Relaxed structures from a DFT study of the reaction GeH4(g) → GeH3* + H* (dissociative adsorption) at neighbouring atoms of two dimers in one row (bare Si and bare Si) on otherwise H-covered Si(001)-2×1

They can include metastable forms and reference structures, such as a clean host or a free molecule. Learned potentials proposed many of the starting structures, and made any amorphous part.

A slab (GeH50Si112), relaxed in r2SCAN+rVV10 with the first 64 atoms held:
163
Lattice="15.3748 0 0 0 15.3748 0 0 0 25" pbc="T T F"
H 1.922 0.789 6
H 5.766 0.789 6
H 9.609 0.789 6
H 13.453 0.789 6
H 1.922 3.055 6
H 5.766 3.055 6
H 9.609 3.055 6
H 13.453 3.055 6
H 1.922 4.633 6
H 5.766 4.633 6
H 9.609 4.633 6
H 13.453 4.633 6
H 1.922 6.899 6
H 5.766 6.899 6
H 9.609 6.899 6
H 13.453 6.899 6
H 1.922 8.476 6
H 5.766 8.476 6
H 9.609 8.476 6
H 13.453 8.476 6
H 1.922 10.742 6
H 5.766 10.742 6
H 9.609 10.742 6
H 13.453 10.742 6
H 1.922 12.32 6
H 5.766 12.32 6
H 9.609 12.32 6
H 13.453 12.32 6
H 1.922 14.586 6
H 5.766 14.586 6
H 9.609 14.586 6
H 13.453 14.586 6
Si 1.922 1.922 6.968
Si 5.766 1.922 6.968
Si 9.609 1.922 6.968
Si 13.453 1.922 6.968
Si 1.922 5.766 6.968
Si 5.766 5.766 6.968
Si 9.609 5.766 6.968
Si 13.453 5.766 6.968
Si 1.922 9.609 6.968
Si 5.766 9.609 6.968
Si 9.609 9.609 6.968
Si 13.453 9.609 6.968
Si 1.922 13.453 6.968
Si 5.766 13.453 6.968
Si 9.609 13.453 6.968
Si 13.453 13.453 6.968
Si 0 1.922 8.327
Si 3.844 1.922 8.327
Si 7.687 1.922 8.327
Si 11.531 1.922 8.327
Si 0 5.766 8.327
Si 3.844 5.766 8.327
Si 7.687 5.766 8.327
Si 11.531 5.766 8.327
Si 0 9.609 8.327
Si 3.844 9.609 8.327
Si 7.687 9.609 8.327
Si 11.531 9.609 8.327
Si 0 13.453 8.327
Si 3.844 13.453 8.327
Si 7.687 13.453 8.327
Si 11.531 13.453 8.327
Si 7.656 0 9.687
Si 11.561 0 9.686
Si 15.34 0 9.686
Si 3.871 3.843 9.681
Si 7.65 3.844 9.682
Si 11.561 3.845 9.684
Si 15.34 3.843 9.682
Si 3.878 7.688 9.684
Si 7.657 7.687 9.683
Si 11.571 7.685 9.678
Si 15.344 7.688 9.683
Si 3.875 11.533 9.682
Si 7.652 11.53 9.686
Si 11.56 11.531 9.686
Si 15.341 11.532 9.684
Si 3.883 15.373 9.69
Si 9.618 7.694 10.949
Si 1.919 3.841 10.957
Si 9.603 3.835 10.959
Si 1.924 7.69 10.959
Si 1.921 11.534 10.957
Si 9.606 11.54 10.962
Si 1.923 15.372 10.957
Si 9.608 15.363 10.964
Si 5.759 3.834 11.12
Si 13.452 3.837 11.123
Si 5.769 7.699 11.125
Si 13.455 7.694 11.124
Si 5.758 11.544 11.124
Si 13.452 11.539 11.124
Si 5.773 15.362 11.138
Si 13.45 15.368 11.128
Si 1.921 1.919 12.274
Si 9.606 1.915 12.276
Si 1.918 5.765 12.269
Si 9.619 5.774 12.265
Si 1.926 9.612 12.276
Si 9.623 9.607 12.273
Si 9.587 13.449 12.295
Si 1.922 13.453 12.277
Si 5.766 1.919 12.529
Si 13.449 1.917 12.527
Si 5.741 5.765 12.506
Si 13.46 5.764 12.514
Si 5.768 9.623 12.521
Si 13.453 9.619 12.524
Si 13.434 13.451 12.538
Si 5.798 13.446 12.556
Si 7.765 5.729 13.747
Si 0.107 1.917 13.766
Si 3.733 1.917 13.767
Si 7.795 1.903 13.773
Si 11.419 1.908 13.769
Si 0.107 5.762 13.765
Si 3.726 5.762 13.768
Si 11.435 5.756 13.758
Si 0.107 9.617 13.762
Si 3.74 9.618 13.772
Si 11.43 9.666 13.771
Si 7.795 9.786 13.754
Si 7.817 13.355 13.828
Si 11.401 13.429 13.78
Si 0.102 13.452 13.763
Si 3.743 13.451 13.763
Si 8.481 7.761 14.654
Si 10.864 7.709 14.938
Si 0.714 3.84 14.985
Si 3.122 3.838 14.987
Si 8.418 3.831 14.99
Si 10.824 3.839 14.984
Si 0.706 7.691 14.977
Si 3.112 7.689 14.976
Si 0.715 11.535 14.987
Si 3.123 11.539 14.991
Si 10.712 11.537 15.018
Si 8.388 15.339 14.984
Si 0.717 15.371 14.985
Si 3.125 15.369 14.986
Si 10.799 15.361 14.987
Si 8.285 11.521 15.297
H 11.395 11.524 16.349
H 0.182 0 16.38
H 3.658 0.001 16.381
H 7.873 0.011 16.386
H 11.339 0.004 16.379
H 0.179 3.844 16.379
H 3.659 3.847 16.381
H 7.875 3.869 16.381
H 11.352 3.855 16.381
H 0.18 7.687 16.375
H 3.622 7.673 16.381
H 11.223 7.685 16.387
H 8.037 7.94 16.393
H 0.177 11.529 16.381
H 3.653 11.539 16.387
H 5.839 9.108 16.544
Ge 6.793 8.27 17.367
H 6.259 6.885 17.687
H 7.372 8.974 18.577
